Relaxed crystal structures

Cs2BeO2 (P21/c), relaxed in HSE06:
{"group": "P2_1/c", "cell": {"a": 8.513, "b": 6.045, "c": 12.291, "beta": 132.51}, "sites": [["Cs", "4e", 0.1082, 0.0201, 0.2131], ["Cs", "4e", 0.312, 0.5441, 0.1272], ["Be", "4e", 0.4142, 0.0285, 0.0284], ["O", "4e", 0.2913, 0.0629, 0.0745], ["O", "4e", 0.3341, 0.5392, 0.3733]]}

Cs2HgO2 (I4/mmm), relaxed in HSE06:
{"group": "I4/mmm", "cell": {"a": 4.464, "c": 14.56}, "sites": [["Cs", "4e", 0, 0, 0.3349], ["Hg", "2a", 0, 0, 0], ["O", "4e", 0, 0, 0.1344]]}

Ag2HgO2 (P41212), relaxed in HSE06:
{"group": "P4_12_12", "cell": {"a": 6.455, "c": 8.279}, "sites": [["Ag", "8b", 0.2476, -0.0043, 0.1263], ["Hg", "4a", 0.7246, 0.7246, 0], ["O", "8b", 0.3536, 0.2453, 0.2655]]}

Ag2CdO2 (P41212), relaxed in HSE06:
{"group": "P4_12_12", "cell": {"a": 6.311, "c": 8.405}, "sites": [["Ag", "8b", 0.2562, 0.006, 0.1228], ["Cd", "4a", 0.7914, 0.7914, 0], ["O", "8b", 0.3573, 0.2568, 0.2709]]}

Cu2CdO2 (P41212), relaxed in HSE06:
{"group": "P4_12_12", "cell": {"a": 5.904, "c": 8.145}, "sites": [["Cu", "8b", 0.2562, 0.0088, 0.1223], ["Cd", "4a", 0.7943, 0.7943, 0], ["O", "8b", 0.3257, 0.2583, 0.2521]]}

BaCu2O2 (I41/amd), relaxed in HSE06:
{"group": "I4_1/amd", "origin": 2, "cell": {"a": 5.757, "c": 10.039}, "sites": [["Ba", "4a", 0, 0.75, 0.125], ["Cu", "8d", 0, 0, 0.5], ["O", "8e", 0, 0.25, 0.6133]]}

Ag2MgO2 (P41212), relaxed in HSE06:
{"group": "P4_12_12", "cell": {"a": 6.034, "c": 7.916}, "sites": [["Ag", "8b", 0.2562, 0.0066, 0.1239], ["Mg", "4a", 0.8014, 0.8014, 0], ["O", "8b", 0.374, 0.2592, 0.2932]]}

CaAg2O2 (P41212), relaxed in HSE06:
{"group": "P4_12_12", "cell": {"a": 6.409, "c": 8.505}, "sites": [["Ag", "8b", 0.2585, 0.0138, 0.1227], ["Ca", "4a", 0.8085, 0.8085, 0], ["O", "8b", 0.3426, 0.2653, 0.2681]]}

Ag2HgO2 (C2/c), relaxed in HSE06:
{"group": "C2/c", "cell": {"a": 9.477, "b": 9.992, "c": 6.129, "beta": 138.5}, "sites": [["Ag", "4d", 0.25, 0.25, 0.5], ["Ag", "4b", 0, 0.5, 0], ["Hg", "4e", 0, 0.9039, 0.25], ["O", "8f", 0.2105, 0.0916, 0.238]]}

Ag2HgO2 (Ibam), relaxed in HSE06:
{"group": "Ibam", "cell": {"a": 6.149, "b": 9.893, "c": 7.021}, "sites": [["Ag", "8e", 0.25, 0.25, 0.25], ["Hg", "4c", 0, 0, 0], ["O", "8j", 0.2325, 0.1377, 0]]}

Cu2MgO2 (P41212), relaxed in HSE06:
{"group": "P4_12_12", "cell": {"a": 5.718, "c": 7.496}, "sites": [["Cu", "8b", 0.2601, 0.0127, 0.1208], ["Mg", "4a", 0.8123, 0.8123, 0], ["O", "8b", 0.3429, 0.263, 0.2722]]}

Na2CdO2 (Pbcn), relaxed in HSE06:
{"group": "Pbcn", "cell": {"a": 8.567, "b": 5.744, "c": 5.979}, "sites": [["Na", "8d", 0.3486, 0.0973, 0.1118], ["Cd", "4c", 0, 0.0473, 0.25], ["O", "8d", 0.1085, 0.2281, 0.9714]]}

Na2CdO2 (Cc), relaxed in HSE06:
{"group": "Cc", "cell": {"a": 10.66, "b": 5.87, "c": 6.181, "beta": 129.67}, "sites": [["Cd", "4a", 0.5975, 0.1074, 0.945], ["Na", "4a", 0.2502, 0.0562, 0.2327], ["Na", "4a", 0.3966, 0.5992, 0.5392], ["O", "4a", 0.636, 0.2198, 0.3325], ["O", "4a", 0.3509, 0.247, 0.6325]]}

Na2CdO2 (Pna21), relaxed in HSE06:
{"group": "Pna2_1", "cell": {"a": 6.006, "b": 5.905, "c": 8.092}, "sites": [["Cd", "4a", 0.0911, 0.8661, 0.349], ["Na", "4a", 0.8782, 0.6407, 0.6523], ["Na", "4a", 0.2907, 0.8102, 0.0096], ["O", "4a", 0.985, 0.9988, 0.1072], ["O", "4a", 0.0558, 0.4728, 0.8727]]}

Na2CdO2 (C2/c), relaxed in HSE06:
{"group": "C2/c", "cell": {"a": 10.974, "b": 5.733, "c": 6.112, "beta": 128.48}, "sites": [["Cd", "4e", 0, 0.0478, 0.25], ["Na", "8f", 0.3511, 0.0927, 0.9564], ["O", "8f", 0.3994, 0.2694, 0.3614]]}

Na2CdO2 (P21/c), relaxed in HSE06:
{"group": "P2_1/n", "cell": {"a": 5.864, "b": 5.923, "c": 8.299, "beta": 89.32}, "sites": [["Cd", "4e", 0.1159, 0.1023, 0.35], ["Na", "4e", 0.1111, 0.3972, 0.655], ["Na", "4e", 0.0462, 0.2457, 0.003], ["O", "4e", 0.2484, 0.9524, 0.1272], ["O", "4e", 0.2676, 0.5218, 0.8958]]}
